Relaxed crystal structures

Al2Cr2Se5 (P63/mmc), relaxed in r2SCAN+rVV10:
{"group": "P6_3/mmc", "cell": {"a": 3.836, "c": 31.752}, "sites": [["Cr", "4e", 0, 0, 0.2011], ["Al", "4f", "2/3", "1/3", 0.0864], ["Se", "2c", "1/3", "2/3", 0.25], ["Se", "4f", "2/3", "1/3", 0.159], ["Se", "4f", "1/3", "2/3", 0.0527]]}

Al4Cr5Se12 (P2/m), relaxed in r2SCAN+rVV10:
{"group": "P2/m", "cell": {"a": 6.577, "b": 3.768, "c": 18.864, "beta": 90.98}, "sites": [["Cr", "1a", 0, 0, 0], ["Cr", "2m", 0.0139, 0, 0.1615], ["Cr", "2n", 0.4926, 0.5, 0.1508], ["Se", "2m", 0.3231, 0, 0.0818], ["Se", "2n", 0.8454, 0.5, 0.0833], ["Se", "2m", 0.6696, 0, 0.2264], ["Se", "2n", 0.174, 0.5, 0.2348], ["Al", "2m", 0.6588, 0, 0.3493], ["Al", "2n", 0.1597, 0.5, 0.3564], ["Se", "2m", 0.3345, 0, 0.4122], ["Se", "2n", 0.8247, 0.5, 0.4098]]}

Al4Cr5Se12 (P2/m), relaxed in r2SCAN+U+rVV10:
{"group": "P2/m", "cell": {"a": 6.611, "b": 3.773, "c": 18.905, "beta": 91.4}, "sites": [["Cr", "1a", 0, 0, 0], ["Cr", "2m", 0.0132, 0, 0.1623], ["Cr", "2n", 0.4924, 0.5, 0.1513], ["Se", "2m", 0.3215, 0, 0.0825], ["Se", "2n", 0.8466, 0.5, 0.0837], ["Se", "2m", 0.6694, 0, 0.2271], ["Se", "2n", 0.1731, 0.5, 0.2361], ["Al", "2m", 0.6563, 0, 0.3496], ["Al", "2n", 0.1566, 0.5, 0.3571], ["Se", "2m", 0.3337, 0, 0.4122], ["Se", "2n", 0.823, 0.5, 0.4099]]}

Ga4Cr5Se12 (P2/m), relaxed in r2SCAN+rVV10:
{"group": "P2/m", "cell": {"a": 6.595, "b": 3.769, "c": 18.789, "beta": 91.13}, "sites": [["Cr", "1a", 0, 0, 0], ["Cr", "2m", 0.0112, 0, 0.1622], ["Cr", "2n", 0.4936, 0.5, 0.1512], ["Se", "2m", 0.3209, 0, 0.0825], ["Se", "2n", 0.8442, 0.5, 0.0833], ["Se", "2m", 0.6688, 0, 0.2253], ["Se", "2n", 0.1748, 0.5, 0.2334], ["Ga", "2m", 0.655, 0, 0.351], ["Ga", "2n", 0.1552, 0.5, 0.3578], ["Se", "2m", 0.3312, 0, 0.415], ["Se", "2n", 0.8218, 0.5, 0.4129]]}

Al8Cr7Se20 (R3m), relaxed in r2SCAN+rVV10:
{"group": "R3m", "cell": {"a": 7.608, "c": 47.312}, "sites": [["Cr", "9b", 0.503, 0.497, 0.0322], ["Cr", "9b", 0.492, 0.508, 0.9665], ["Cr", "3a", 0, 0, 0.9699], ["Se", "9b", 0.1718, 0.8282, -0.0018], ["Se", "3a", 0, 0, 0.6663], ["Se", "9b", 0.8417, 0.1583, 0.0576], ["Se", "3a", 0, 0, 0.3923], ["Se", "9b", 0.8335, 0.1665, 0.9397], ["Se", "3a", 0, 0, 0.2681], ["Al", "9b", 0.8304, 0.1696, 0.1059], ["Al", "3a", 0, 0, 0.4413], ["Al", "9b", 0.8337, 0.1663, 0.8906], ["Al", "3a", 0, 0, 0.22], ["Se", "9b", 0.1653, 0.8347, 0.1292], ["Se", "3a", 0, 0, 0.797], ["Se", "9b", 0.1632, 0.8368, 0.8665], ["Se", "3a", 0, 0, 0.5346]]}

Al8Cr7Se20 (C2/m), relaxed in r2SCAN+rVV10:
{"group": "C2/m", "cell": {"a": 13.163, "b": 15.225, "c": 15.949, "beta": 98.09}, "sites": [["Cr", "4i", 0.6838, 0, 0.0961], ["Cr", "8j", 0.1838, 0.247, 0.0981], ["Cr", "8j", 0.4273, 0.1219, 0.0975], ["Cr", "8j", 0.4388, 0.3792, 0.0954], ["Se", "2a", 0, 0, 0], ["Se", "2b", 0, 0.5, 0], ["Se", "4g", 0, 0.2496, 0], ["Se", "8j", 0.2546, 0.1326, 0.9938], ["Se", "4i", 0.8645, 0, 0.1816], ["Se", "4i", 0.351, 0, 0.1778], ["Se", "8j", 0.8666, 0.2474, 0.1804], ["Se", "8j", 0.1191, 0.1189, 0.1763], ["Se", "8j", 0.11, 0.3745, 0.1793], ["Al", "4i", 0.8889, 0, 0.3277], ["Al", "4i", 0.3878, 0, 0.3217], ["Al", "8j", 0.8874, 0.251, 0.3269], ["Al", "8j", 0.1358, 0.1273, 0.3209], ["Al", "8j", 0.136, 0.3753, 0.3265], ["Se", "4i", 0.0676, 0, 0.3912], ["Se", "4i", 0.5653, 0, 0.3949], ["Se", "8j", 0.0658, 0.2501, 0.3951], ["Se", "8j", 0.3144, 0.1243, 0.3923], ["Se", "8j", 0.3149, 0.3748, 0.3939]]}

Al2Cr2Se5 (R-3m), relaxed in r2SCAN+rVV10:
{"group": "R-3m", "cell": {"a": 3.819, "c": 47.655}, "sites": [["Cr", "6c", 0, 0, 0.3653], ["Al", "6c", 0, 0, 0.7755], ["Se", "3a", 0, 0, 0], ["Se", "6c", 0, 0, 0.7273], ["Se", "6c", 0, 0, 0.1314]]}
